Relaxed structures from a DFT study of an adlayer of CN on Co/Si-terminated CoSi2(110)

They can include metastable forms and reference structures, such as a clean host or a free molecule. Learned potentials proposed many of the starting structures, and made any amorphous part.

A slab (C10Co30N10Si60), relaxed in rev-vdW-DF2 with the first 54 atoms held:
110
Lattice="11.3475 0 0 -3.7825 10.6985 0 0 0 25" pbc="T T F"
Co 0 0 6
Si 6.935 0.446 6
Si 9.456 1.337 6
Co 5.043 1.783 6
Si 0.63 2.229 6
Si 3.152 3.12 6
Co -1.261 3.566 6
Si 5.674 4.012 6
Si 8.195 4.904 6
Co 3.783 5.349 6
Si -0.63 5.795 6
Si 1.891 6.687 6
Co -2.522 7.132 6
Si 4.413 7.578 6
Si 6.935 8.47 6
Co 2.522 8.915 6
Si -1.891 9.361 6
Si 0.63 10.253 6
Si 1.261 0.446 7.891
Co 8.195 0.892 7.891
Si 3.783 1.337 7.891
Si 6.304 2.229 7.891
Co 1.891 2.675 7.891
Si 8.826 3.12 7.891
Si 0 4.012 7.891
Co 6.935 4.458 7.891
Si 2.522 4.904 7.891
Si 5.043 5.795 7.891
Co 0.63 6.241 7.891
Si 7.565 6.687 7.891
Si -1.261 7.578 7.891
Co 5.674 8.024 7.891
Si 1.261 8.47 7.891
Si 3.782 9.361 7.891
Co -0.63 9.807 7.891
Si 6.304 10.253 7.891
Co 0 0 9.783
Si 6.935 0.446 9.783
Si 9.456 1.337 9.783
Co 5.043 1.783 9.783
Si 0.63 2.229 9.783
Si 3.152 3.12 9.783
Co -1.261 3.566 9.783
Si 5.674 4.012 9.783
Si 8.195 4.904 9.783
Co 3.783 5.349 9.783
Si -0.63 5.795 9.783
Si 1.891 6.687 9.783
Co -2.522 7.132 9.783
Si 4.413 7.578 9.783
Si 6.935 8.47 9.783
Co 2.522 8.915 9.783
Si -1.891 9.361 9.783
Si 0.63 10.253 9.783
Si 1.24 0.474 11.644
Si 3.798 1.318 11.64
Si 6.282 2.22 11.646
Si 8.851 3.099 11.641
Si -0.007 4.023 11.605
Si -1.287 7.56 11.647
Si 1.273 8.46 11.61
Si 3.757 9.388 11.646
Si 6.329 10.263 11.647
Co 6.915 4.436 11.737
Si 2.547 4.921 11.65
Si 5.023 5.82 11.651
Co 0.633 6.245 11.74
Si 7.587 6.654 11.652
Co 5.693 8.042 11.729
Co -0.653 9.802 11.734
Co 8.2 0.896 11.789
Co 1.907 2.68 11.75
Si 0.518 2.273 13.435
Si 5.57 3.936 13.396
Si 8.285 4.89 13.422
Si 4.314 7.573 13.398
Si 7.041 8.541 13.387
Si 0.727 10.232 13.396
Si 6.885 0.441 13.52
Si 3.185 3.061 13.517
Co -1.255 3.599 13.534
Si -0.604 5.692 13.537
Si 1.866 6.796 13.546
Co 2.499 8.89 13.523
Si -1.925 9.416 13.506
Si 9.502 1.317 13.56
Co 3.819 5.301 13.597
Co 8.793 7.173 13.597
Co 0.049 0.03 13.712
Co 4.999 1.749 13.724
C 1.997 5.297 14.689
C -0.72 7.194 14.69
N 2.517 4.199 14.807
N -1.248 8.29 14.796
C 4.162 0.702 15.046
C 0.879 1.044 15.043
C 5.958 2.74 15.014
C 9.416 2.763 15.001
C 7.866 5.784 14.982
C 4.733 6.715 14.978
C 6.619 9.739 14.983
C 3.255 10.125 15.071
N 8.985 1.708 15.41
N 4.772 5.808 15.735
N 7.83 6.701 15.729
N 2.943 9.179 15.722
N 6.061 9.155 15.845
N 1.291 1.803 15.854
N 6.503 3.367 15.855
N -0.041 10.697 15.899

A slab (C12Co30N12Si60), relaxed in rev-vdW-DF2 with the first 54 atoms held:
114
Lattice="11.3475 0 0 -3.7825 10.6985 0 0 0 25" pbc="T T F"
Co 0 0 6
Si 6.935 0.446 6
Si 9.456 1.337 6
Co 5.043 1.783 6
Si 0.63 2.229 6
Si 3.152 3.12 6
Co -1.261 3.566 6
Si 5.674 4.012 6
Si 8.195 4.904 6
Co 3.783 5.349 6
Si -0.63 5.795 6
Si 1.891 6.687 6
Co -2.522 7.132 6
Si 4.413 7.578 6
Si 6.935 8.47 6
Co 2.522 8.915 6
Si -1.891 9.361 6
Si 0.63 10.253 6
Si 1.261 0.446 7.891
Co 8.195 0.892 7.891
Si 3.783 1.337 7.891
Si 6.304 2.229 7.891
Co 1.891 2.675 7.891
Si 8.826 3.12 7.891
Si 0 4.012 7.891
Co 6.935 4.458 7.891
Si 2.522 4.904 7.891
Si 5.043 5.795 7.891
Co 0.63 6.241 7.891
Si 7.565 6.687 7.891
Si -1.261 7.578 7.891
Co 5.674 8.024 7.891
Si 1.261 8.47 7.891
Si 3.782 9.361 7.891
Co -0.63 9.807 7.891
Si 6.304 10.253 7.891
Co 0 0 9.783
Si 6.935 0.446 9.783
Si 9.456 1.337 9.783
Co 5.043 1.783 9.783
Si 0.63 2.229 9.783
Si 3.152 3.12 9.783
Co -1.261 3.566 9.783
Si 5.674 4.012 9.783
Si 8.195 4.904 9.783
Co 3.783 5.349 9.783
Si -0.63 5.795 9.783
Si 1.891 6.687 9.783
Co -2.522 7.132 9.783
Si 4.413 7.578 9.783
Si 6.935 8.47 9.783
Co 2.522 8.915 9.783
Si -1.891 9.361 9.783
Si 0.63 10.253 9.783
Si 1.238 0.46 11.648
Si 0.034 4.026 11.562
Si 5.045 5.814 11.627
Si 7.563 6.683 11.603
Si -1.25 7.581 11.591
Si 1.266 8.456 11.61
Si 3.816 1.308 11.654
Si 6.276 2.245 11.659
Si 8.856 3.101 11.655
Co 6.913 4.447 11.747
Si 2.58 4.902 11.662
Co 0.674 6.24 11.745
Si 3.741 9.345 11.651
Co -0.629 9.81 11.734
Si 6.318 10.291 11.688
Co 8.176 0.888 11.796
Co 1.924 2.666 11.775
Co 5.662 8.051 11.792
Si 0.505 2.23 13.428
Si 8.304 4.864 13.436
Co -2.512 7.167 13.43
Si 6.827 0.41 13.454
Si 3.255 3.09 13.498
Co -1.169 3.671 13.488
Si 5.643 4.003 13.511
Si -0.654 5.781 13.458
Si 1.925 6.679 13.513
Si 4.39 7.528 13.528
Si 6.971 8.544 13.518
Si -1.954 9.393 13.459
Si 0.672 10.206 13.453
Si 9.486 1.438 13.603
Co 3.892 5.382 13.647
Co 2.388 8.825 13.624
Co -3.743 10.695 13.734
Co 4.997 1.694 13.768
C 2.065 5.233 14.729
C 7.205 7.08 14.699
C -0.872 7.167 14.713
C 4.17 8.957 14.736
N 2.521 4.12 14.842
N 7.747 6.001 14.783
N -1.347 8.276 14.832
N 3.698 10.068 14.818
C 6.031 2.608 14.944
C 0.897 1.087 15.022
C 4.07 0.687 15.057
C -0.776 4.185 15.238
C 4.674 6.075 15.222
C 1.65 8.103 15.208
C 6.828 9.844 15.232
N 6.57 3.637 15.252
C 8.925 1.578 15.36
N 1.296 1.803 15.876
N -0.139 10.667 15.895
N -0.556 4.636 16.304
N 4.964 6.381 16.319
N 1.424 7.773 16.313
N 6.483 9.43 16.279
N 8.617 1.705 16.479

A slab (C12Co30N12Si60), relaxed in rev-vdW-DF2 with the first 54 atoms held:
114
Lattice="11.3475 0 0 -3.7825 10.6985 0 0 0 25" pbc="T T F"
Co 0 0 6
Si 6.935 0.446 6
Si 9.456 1.337 6
Co 5.043 1.783 6
Si 0.63 2.229 6
Si 3.152 3.12 6
Co -1.261 3.566 6
Si 5.674 4.012 6
Si 8.195 4.904 6
Co 3.783 5.349 6
Si -0.63 5.795 6
Si 1.891 6.687 6
Co -2.522 7.132 6
Si 4.413 7.578 6
Si 6.935 8.47 6
Co 2.522 8.915 6
Si -1.891 9.361 6
Si 0.63 10.253 6
Si 1.261 0.446 7.891
Co 8.195 0.892 7.891
Si 3.783 1.337 7.891
Si 6.304 2.229 7.891
Co 1.891 2.675 7.891
Si 8.826 3.12 7.891
Si 0 4.012 7.891
Co 6.935 4.458 7.891
Si 2.522 4.904 7.891
Si 5.043 5.795 7.891
Co 0.63 6.241 7.891
Si 7.565 6.687 7.891
Si -1.261 7.578 7.891
Co 5.674 8.024 7.891
Si 1.261 8.47 7.891
Si 3.782 9.361 7.891
Co -0.63 9.807 7.891
Si 6.304 10.253 7.891
Co 0 0 9.783
Si 6.935 0.446 9.783
Si 9.456 1.337 9.783
Co 5.043 1.783 9.783
Si 0.63 2.229 9.783
Si 3.152 3.12 9.783
Co -1.261 3.566 9.783
Si 5.674 4.012 9.783
Si 8.195 4.904 9.783
Co 3.783 5.349 9.783
Si -0.63 5.795 9.783
Si 1.891 6.687 9.783
Co -2.522 7.132 9.783
Si 4.413 7.578 9.783
Si 6.935 8.47 9.783
Co 2.522 8.915 9.783
Si -1.891 9.361 9.783
Si 0.63 10.253 9.783
Si 1.237 0.46 11.648
Si 0.034 4.026 11.562
Si 5.045 5.814 11.627
Si 7.562 6.684 11.603
Si -1.25 7.581 11.591
Si 1.266 8.456 11.61
Si 3.816 1.308 11.654
Si 6.276 2.245 11.659
Si 8.856 3.101 11.655
Co 6.913 4.447 11.747
Si 2.58 4.902 11.661
Co 0.673 6.24 11.745
Si 3.741 9.345 11.652
Co -0.629 9.811 11.734
Si 6.318 10.29 11.688
Co 8.176 0.888 11.795
Co 1.924 2.666 11.775
Co 5.661 8.051 11.793
Si 0.505 2.23 13.428
Si 8.305 4.865 13.434
Co -2.512 7.167 13.43
Si 6.827 0.41 13.453
Si 3.254 3.09 13.498
Co -1.169 3.671 13.488
Si 5.643 4.003 13.511
Si -0.654 5.782 13.46
Si 1.925 6.679 13.513
Si 4.389 7.528 13.529
Si 6.971 8.545 13.518
Si -1.955 9.394 13.458
Si 0.672 10.207 13.454
Si 9.487 1.438 13.602
Co 3.892 5.382 13.646
Co 2.387 8.825 13.625
Co -3.743 10.695 13.734
Co 4.998 1.695 13.767
C 2.065 5.232 14.729
C 7.204 7.079 14.699
C -0.873 7.17 14.714
C 4.171 8.957 14.737
N 2.52 4.119 14.842
N 7.747 6 14.782
N -1.349 8.278 14.831
N 3.698 10.069 14.819
C 6.03 2.61 14.944
C 0.894 1.088 15.024
C 4.068 0.69 15.055
C -0.776 4.188 15.238
C 4.674 6.074 15.221
C 1.65 8.102 15.208
C 6.829 9.843 15.233
N 6.566 3.639 15.257
C 8.925 1.579 15.358
N 1.29 1.807 15.877
N -0.146 10.672 15.893
N -0.558 4.64 16.303
N 4.965 6.38 16.317
N 1.424 7.77 16.314
N 6.485 9.429 16.28
N 8.618 1.706 16.478

A slab (C12Co30N12Si60), relaxed in rev-vdW-DF2 with the first 54 atoms held:
114
Lattice="11.3475 0 0 -3.7825 10.6985 0 0 0 25" pbc="T T F"
Co 0 0 6
Si 6.935 0.446 6
Si 9.456 1.337 6
Co 5.043 1.783 6
Si 0.63 2.229 6
Si 3.152 3.12 6
Co -1.261 3.566 6
Si 5.674 4.012 6
Si 8.195 4.904 6
Co 3.783 5.349 6
Si -0.63 5.795 6
Si 1.891 6.687 6
Co -2.522 7.132 6
Si 4.413 7.578 6
Si 6.935 8.47 6
Co 2.522 8.915 6
Si -1.891 9.361 6
Si 0.63 10.253 6
Si 1.261 0.446 7.891
Co 8.195 0.892 7.891
Si 3.783 1.337 7.891
Si 6.304 2.229 7.891
Co 1.891 2.675 7.891
Si 8.826 3.12 7.891
Si 0 4.012 7.891
Co 6.935 4.458 7.891
Si 2.522 4.904 7.891
Si 5.043 5.795 7.891
Co 0.63 6.241 7.891
Si 7.565 6.687 7.891
Si -1.261 7.578 7.891
Co 5.674 8.024 7.891
Si 1.261 8.47 7.891
Si 3.782 9.361 7.891
Co -0.63 9.807 7.891
Si 6.304 10.253 7.891
Co 0 0 9.783
Si 6.935 0.446 9.783
Si 9.456 1.337 9.783
Co 5.043 1.783 9.783
Si 0.63 2.229 9.783
Si 3.152 3.12 9.783
Co -1.261 3.566 9.783
Si 5.674 4.012 9.783
Si 8.195 4.904 9.783
Co 3.783 5.349 9.783
Si -0.63 5.795 9.783
Si 1.891 6.687 9.783
Co -2.522 7.132 9.783
Si 4.413 7.578 9.783
Si 6.935 8.47 9.783
Co 2.522 8.915 9.783
Si -1.891 9.361 9.783
Si 0.63 10.253 9.783
Si 6.306 2.231 11.636
Si -0.003 4.025 11.606
Si 5.089 5.808 11.553
Si 7.582 6.702 11.615
Si -1.263 7.607 11.612
Si 1.272 8.435 11.639
Si 3.767 9.351 11.621
Si 6.323 10.253 11.624
Si 1.22 0.44 11.655
Si 3.816 1.383 11.711
Si 8.862 3.092 11.662
Si 2.562 4.878 11.656
Co 0.629 6.222 11.732
Co 5.688 8.045 11.747
Co 8.221 0.883 11.771
Co 1.886 2.673 11.802
Co 6.969 4.446 11.752
Co -0.639 9.842 11.794
Si 0.485 2.271 13.441
Si 5.584 3.98 13.414
Si 8.285 4.923 13.449
Si 2.024 6.626 13.424
Si 0.777 10.304 13.388
Si 6.929 0.44 13.495
Si 9.492 1.331 13.542
Co 3.912 5.397 13.461
Si -0.648 5.772 13.457
Co -2.525 7.179 13.479
Si 4.408 7.511 13.474
Si 6.974 8.525 13.492
Co 2.491 8.894 13.526
Si 3.221 3.2 13.623
Si -1.89 9.424 13.586
Co 7.448 10.662 13.645
Co 5.17 1.763 13.713
Co -1.247 3.65 13.736
C 7.132 7.09 14.736
C 4.198 8.897 14.713
N 1.734 0.091 14.828
C 1.212 1.176 14.764
N 7.624 5.985 14.816
C -0.903 7.104 14.751
N 3.69 9.994 14.83
C 0.093 4.294 14.865
N -1.266 8.247 14.892
C 9.147 2.741 14.984
C 5.977 2.849 15.026
C 1.695 7.507 15.035
C 4.487 0.662 15.109
C 4.343 5.862 15.218
C 6.686 9.998 15.238
N 8.704 1.688 15.354
C 2.922 3.03 15.448
N 0.918 4.783 15.554
N 6.419 3.551 15.869
N 0.437 10.683 16.04
N 1.672 8.017 16.095
N 4.63 6.247 16.292
N 6.452 9.664 16.34
N 2.916 2.906 16.61

A slab (C13Co30N13Si60), relaxed in rev-vdW-DF2 with the first 54 atoms held:
116
Lattice="11.3475 0 0 -3.7825 10.6985 0 0 0 25" pbc="T T F"
Co 0 0 6
Si 6.935 0.446 6
Si 9.456 1.337 6
Co 5.043 1.783 6
Si 0.63 2.229 6
Si 3.152 3.12 6
Co -1.261 3.566 6
Si 5.674 4.012 6
Si 8.195 4.904 6
Co 3.783 5.349 6
Si -0.63 5.795 6
Si 1.891 6.687 6
Co -2.522 7.132 6
Si 4.413 7.578 6
Si 6.935 8.47 6
Co 2.522 8.915 6
Si -1.891 9.361 6
Si 0.63 10.253 6
Si 1.261 0.446 7.891
Co 8.195 0.892 7.891
Si 3.783 1.337 7.891
Si 6.304 2.229 7.891
Co 1.891 2.675 7.891
Si 8.826 3.12 7.891
Si 0 4.012 7.891
Co 6.935 4.458 7.891
Si 2.522 4.904 7.891
Si 5.043 5.795 7.891
Co 0.63 6.241 7.891
Si 7.565 6.687 7.891
Si -1.261 7.578 7.891
Co 5.674 8.024 7.891
Si 1.261 8.47 7.891
Si 3.782 9.361 7.891
Co -0.63 9.807 7.891
Si 6.304 10.253 7.891
Co 0 0 9.783
Si 6.935 0.446 9.783
Si 9.456 1.337 9.783
Co 5.043 1.783 9.783
Si 0.63 2.229 9.783
Si 3.152 3.12 9.783
Co -1.261 3.566 9.783
Si 5.674 4.012 9.783
Si 8.195 4.904 9.783
Co 3.783 5.349 9.783
Si -0.63 5.795 9.783
Si 1.891 6.687 9.783
Co -2.522 7.132 9.783
Si 4.413 7.578 9.783
Si 6.935 8.47 9.783
Co 2.522 8.915 9.783
Si -1.891 9.361 9.783
Si 0.63 10.253 9.783
Si 1.27 0.446 11.592
Si 3.759 1.332 11.589
Si 6.313 2.196 11.611
Si 8.844 3.096 11.606
Si -0.023 4.066 11.648
Si 2.522 4.922 11.621
Si 5.026 5.795 11.64
Si -1.267 7.581 11.635
Si 3.774 9.375 11.629
Co 1.853 2.705 11.689
Co 6.974 4.471 11.717
Si 7.585 6.724 11.675
Si 1.275 8.512 11.692
Si 6.341 10.21 11.677
Co 8.221 0.887 11.793
Co 0.659 6.267 11.763
Co 5.674 8.011 11.838
Co -0.67 9.793 11.772
Si 9.656 1.266 13.413
Si 0.565 2.261 13.409
Si 3.203 3.109 13.387
Si 5.627 3.937 13.409
Si 8.318 4.923 13.36
Si 0.718 10.373 13.436
Co 4.968 1.843 13.466
Co 3.692 5.313 13.535
Si -0.613 5.768 13.467
Co 2.543 9.013 13.507
Co -3.644 10.662 13.508
Si 1.956 6.808 13.569
Co -2.43 7.045 13.643
Si 4.373 7.591 13.602
Si 7.072 8.466 13.598
Si -1.846 9.256 13.592
Co 10.031 3.483 13.684
Si 6.973 0.978 13.825
C 8.586 2.934 14.622
C 1.379 1.135 14.652
C 5.392 5.253 14.713
C 3.75 10.145 14.699
N 1.842 0.032 14.835
N 4.165 9.008 14.788
C 2.746 4.393 14.86
N 5.019 6.394 14.87
N 7.62 2.312 14.965
C -0.37 4.825 15.038
C 8.133 5.997 15.039
C 9.986 0.577 15.12
C -1.503 7.926 15.073
C 0.991 9.721 15.145
C 4.827 1.974 15.32
C 1.603 6.783 15.39
C 6.729 8.376 15.42
N 2.288 3.574 15.586
N -0.521 3.973 15.846
N 7.82 5.351 15.977
N -1.157 8.147 16.177
N 1.423 9.615 16.231
N 10.269 0.504 16.256
N 4.796 2.13 16.482
N 1.604 6.681 16.554
N 6.647 8.281 16.58

A slab (C13Co30N13Si60), relaxed in rev-vdW-DF2 with the first 54 atoms held:
116
Lattice="11.3475 0 0 -3.7825 10.6985 0 0 0 25" pbc="T T F"
Co 0 0 6
Si 6.935 0.446 6
Si 9.456 1.337 6
Co 5.043 1.783 6
Si 0.63 2.229 6
Si 3.152 3.12 6
Co -1.261 3.566 6
Si 5.674 4.012 6
Si 8.195 4.904 6
Co 3.783 5.349 6
Si -0.63 5.795 6
Si 1.891 6.687 6
Co -2.522 7.132 6
Si 4.413 7.578 6
Si 6.935 8.47 6
Co 2.522 8.915 6
Si -1.891 9.361 6
Si 0.63 10.253 6
Si 1.261 0.446 7.891
Co 8.195 0.892 7.891
Si 3.783 1.337 7.891
Si 6.304 2.229 7.891
Co 1.891 2.675 7.891
Si 8.826 3.12 7.891
Si 0 4.012 7.891
Co 6.935 4.458 7.891
Si 2.522 4.904 7.891
Si 5.043 5.795 7.891
Co 0.63 6.241 7.891
Si 7.565 6.687 7.891
Si -1.261 7.578 7.891
Co 5.674 8.024 7.891
Si 1.261 8.47 7.891
Si 3.782 9.361 7.891
Co -0.63 9.807 7.891
Si 6.304 10.253 7.891
Co 0 0 9.783
Si 6.935 0.446 9.783
Si 9.456 1.337 9.783
Co 5.043 1.783 9.783
Si 0.63 2.229 9.783
Si 3.152 3.12 9.783
Co -1.261 3.566 9.783
Si 5.674 4.012 9.783
Si 8.195 4.904 9.783
Co 3.783 5.349 9.783
Si -0.63 5.795 9.783
Si 1.891 6.687 9.783
Co -2.522 7.132 9.783
Si 4.413 7.578 9.783
Si 6.935 8.47 9.783
Co 2.522 8.915 9.783
Si -1.891 9.361 9.783
Si 0.63 10.253 9.783
Si 1.282 0.457 11.594
Si 3.763 1.333 11.602
Si 6.325 2.198 11.601
Si 8.815 3.103 11.577
Si -0.015 4.028 11.62
Si 5.035 5.806 11.625
Si -1.258 7.579 11.611
Si 3.773 9.369 11.638
Co 1.872 2.711 11.744
Co 6.947 4.481 11.713
Si 2.545 4.922 11.673
Co 0.664 6.267 11.733
Si 7.586 6.726 11.672
Si 1.291 8.51 11.693
Si 6.364 10.224 11.692
Co 8.225 0.878 11.79
Co 5.687 8.024 11.842
Co -0.665 9.779 11.751
Si 9.699 1.288 13.376
Si 3.257 3.135 13.43
Si 5.65 3.904 13.434
Si 8.284 4.947 13.36
Si -0.671 5.802 13.391
Si 0.717 10.349 13.402
Co 0.195 0.032 13.543
Co 5.018 1.79 13.462
Co 9.974 3.515 13.544
Co 3.798 5.366 13.524
Si 2.003 6.793 13.519
Co 2.557 9.006 13.544
Si 0.681 2.294 13.558
Si 4.41 7.616 13.618
Si 7.09 8.51 13.589
Si -1.826 9.225 13.569
Co -2.435 7.063 13.66
Si 7.037 1.033 13.868
C 8.614 3.008 14.616
C 1.601 1.086 14.717
C -0.109 4.641 14.713
C 5.458 5.258 14.706
C 3.799 10.172 14.686
N 4.229 9.041 14.774
N -1.875 10.619 14.792
N 0.365 3.543 14.888
N 5.079 6.402 14.857
N 7.657 2.376 14.982
C 1.023 9.566 15.047
C 10.025 0.681 15.122
C 2.992 3.895 15.102
C 8.158 5.992 15.069
C -1.515 7.889 15.109
C 4.892 1.688 15.317
C 1.51 6.589 15.291
C 6.757 8.457 15.412
N 1.584 9.233 16.026
N 7.908 5.399 16.059
N 10.352 0.641 16.249
N 3.118 4.286 16.202
N -1.182 8.159 16.204
N 1.215 6.4 16.405
N 4.853 1.637 16.488
N 6.679 8.384 16.575

A slab (C13Co30N13Si60), relaxed in rev-vdW-DF2 with the first 54 atoms held:
116
Lattice="11.3475 0 0 -3.7825 10.6985 0 0 0 25" pbc="T T F"
Co 0 0 6
Si 6.935 0.446 6
Si 9.456 1.337 6
Co 5.043 1.783 6
Si 0.63 2.229 6
Si 3.152 3.12 6
Co -1.261 3.566 6
Si 5.674 4.012 6
Si 8.195 4.904 6
Co 3.783 5.349 6
Si -0.63 5.795 6
Si 1.891 6.687 6
Co -2.522 7.132 6
Si 4.413 7.578 6
Si 6.935 8.47 6
Co 2.522 8.915 6
Si -1.891 9.361 6
Si 0.63 10.253 6
Si 1.261 0.446 7.891
Co 8.195 0.892 7.891
Si 3.783 1.337 7.891
Si 6.304 2.229 7.891
Co 1.891 2.675 7.891
Si 8.826 3.12 7.891
Si 0 4.012 7.891
Co 6.935 4.458 7.891
Si 2.522 4.904 7.891
Si 5.043 5.795 7.891
Co 0.63 6.241 7.891
Si 7.565 6.687 7.891
Si -1.261 7.578 7.891
Co 5.674 8.024 7.891
Si 1.261 8.47 7.891
Si 3.782 9.361 7.891
Co -0.63 9.807 7.891
Si 6.304 10.253 7.891
Co 0 0 9.783
Si 6.935 0.446 9.783
Si 9.456 1.337 9.783
Co 5.043 1.783 9.783
Si 0.63 2.229 9.783
Si 3.152 3.12 9.783
Co -1.261 3.566 9.783
Si 5.674 4.012 9.783
Si 8.195 4.904 9.783
Co 3.783 5.349 9.783
Si -0.63 5.795 9.783
Si 1.891 6.687 9.783
Co -2.522 7.132 9.783
Si 4.413 7.578 9.783
Si 6.935 8.47 9.783
Co 2.522 8.915 9.783
Si -1.891 9.361 9.783
Si 0.63 10.253 9.783
Si 0.015 4 11.603
Si 5.097 5.822 11.562
Si 7.544 6.689 11.578
Si -1.282 7.615 11.604
Si 1.291 8.386 11.621
Si 3.751 9.37 11.621
Si 1.234 0.432 11.7
Si 3.796 1.344 11.653
Si 6.295 2.231 11.654
Si 8.864 3.113 11.682
Si 2.58 4.889 11.67
Co 5.684 8.105 11.702
Co -0.655 9.79 11.723
Si 6.328 10.331 11.685
Co 8.222 0.913 11.793
Co 1.91 2.655 11.825
Co 6.952 4.429 11.767
Co 0.662 6.219 11.753
Si -0.781 5.839 13.327
Si 0.784 10.232 13.252
Co 8.734 7.178 13.414
Si 4.365 7.513 13.396
Si 6.959 8.622 13.45
Si 6.922 0.401 13.484
Si 0.534 2.235 13.503
Si 5.623 3.984 13.515
Si 8.223 4.895 13.527
Co 3.948 5.399 13.476
Co 2.473 8.895 13.499
Si 3.246 3.185 13.645
Si 9.453 1.455 13.667
Co 5.107 1.663 13.709
Co -1.243 3.707 13.697
Si -1.825 9.605 13.736
Co 11.327 0.035 13.77
Si 1.887 6.179 13.783
C 0.33 4.103 14.527
C 6.975 7.138 14.601
C 3.843 0.841 14.709
N 7.459 6.042 14.72
C -1.071 7.062 14.749
C 4.254 8.879 14.677
N 3.751 9.973 14.793
C 6.051 2.604 14.945
N 1.193 4.869 14.879
C 1.62 7.599 14.933
N -1.481 8.195 14.874
N -0.772 10.696 14.912
C 0.637 1.21 15.198
C 4.232 5.936 15.236
C 6.862 9.8 15.265
C 8.825 1.427 15.414
N 6.441 3.655 15.365
C 9.346 4.149 15.377
N 1.355 8.663 15.389
C 3.035 3.17 15.493
N 0.791 1.524 16.324
N 4.343 6.383 16.32
N 6.577 9.328 16.303
N 8.463 1.419 16.525
N 9.22 4.569 16.466
N 3.186 3.199 16.651

A slab (C13Co30N13Si60), relaxed in rev-vdW-DF2 with the first 54 atoms held:
116
Lattice="11.3475 0 0 -3.7825 10.6985 0 0 0 25" pbc="T T F"
Co 0 0 6
Si 6.935 0.446 6
Si 9.456 1.337 6
Co 5.043 1.783 6
Si 0.63 2.229 6
Si 3.152 3.12 6
Co -1.261 3.566 6
Si 5.674 4.012 6
Si 8.195 4.904 6
Co 3.783 5.349 6
Si -0.63 5.795 6
Si 1.891 6.687 6
Co -2.522 7.132 6
Si 4.413 7.578 6
Si 6.935 8.47 6
Co 2.522 8.915 6
Si -1.891 9.361 6
Si 0.63 10.253 6
Si 1.261 0.446 7.891
Co 8.195 0.892 7.891
Si 3.783 1.337 7.891
Si 6.304 2.229 7.891
Co 1.891 2.675 7.891
Si 8.826 3.12 7.891
Si 0 4.012 7.891
Co 6.935 4.458 7.891
Si 2.522 4.904 7.891
Si 5.043 5.795 7.891
Co 0.63 6.241 7.891
Si 7.565 6.687 7.891
Si -1.261 7.578 7.891
Co 5.674 8.024 7.891
Si 1.261 8.47 7.891
Si 3.782 9.361 7.891
Co -0.63 9.807 7.891
Si 6.304 10.253 7.891
Co 0 0 9.783
Si 6.935 0.446 9.783
Si 9.456 1.337 9.783
Co 5.043 1.783 9.783
Si 0.63 2.229 9.783
Si 3.152 3.12 9.783
Co -1.261 3.566 9.783
Si 5.674 4.012 9.783
Si 8.195 4.904 9.783
Co 3.783 5.349 9.783
Si -0.63 5.795 9.783
Si 1.891 6.687 9.783
Co -2.522 7.132 9.783
Si 4.413 7.578 9.783
Si 6.935 8.47 9.783
Co 2.522 8.915 9.783
Si -1.891 9.361 9.783
Si 0.63 10.253 9.783
Si 1.282 0.457 11.594
Si 3.763 1.334 11.602
Si 6.325 2.198 11.601
Si 8.816 3.103 11.577
Si -0.014 4.029 11.619
Si 5.035 5.806 11.625
Si -1.259 7.579 11.611
Si 3.774 9.369 11.637
Co 1.872 2.711 11.744
Co 6.948 4.481 11.714
Si 2.544 4.922 11.672
Co 0.663 6.268 11.733
Si 7.586 6.726 11.672
Si 1.29 8.511 11.692
Si 6.364 10.225 11.693
Co 8.224 0.878 11.791
Co 5.687 8.024 11.843
Co -0.667 9.78 11.75
Si 9.699 1.289 13.377
Si 3.258 3.135 13.429
Si 5.65 3.903 13.434
Si 8.283 4.947 13.361
Si -0.671 5.802 13.391
Si 0.716 10.348 13.401
Co 0.194 0.032 13.543
Co 5.019 1.789 13.462
Co 9.976 3.516 13.544
Co 3.797 5.367 13.522
Si 2.003 6.793 13.517
Co 2.558 9.008 13.541
Si 0.682 2.294 13.558
Si 4.41 7.617 13.619
Si 7.089 8.51 13.59
Si -1.827 9.225 13.569
Co -2.436 7.062 13.661
Si 7.037 1.034 13.872
C 8.618 3.01 14.617
C 1.601 1.085 14.717
C -0.107 4.642 14.713
C 5.453 5.256 14.707
C 3.796 10.171 14.688
N 4.229 9.04 14.776
N -1.875 10.618 14.794
N 0.366 3.544 14.888
N 5.075 6.401 14.858
N 7.661 2.376 14.982
C 1.024 9.563 15.045
C 10.026 0.681 15.122
C 2.992 3.89 15.104
C 8.153 5.993 15.068
C -1.516 7.888 15.111
C 4.909 1.689 15.318
C 1.515 6.588 15.29
C 6.757 8.457 15.414
N 1.575 9.24 16.032
N 7.901 5.397 16.055
N 10.356 0.639 16.247
N 3.115 4.266 16.208
N -1.184 8.154 16.206
N 1.229 6.406 16.409
N 4.887 1.643 16.489
N 6.681 8.384 16.576
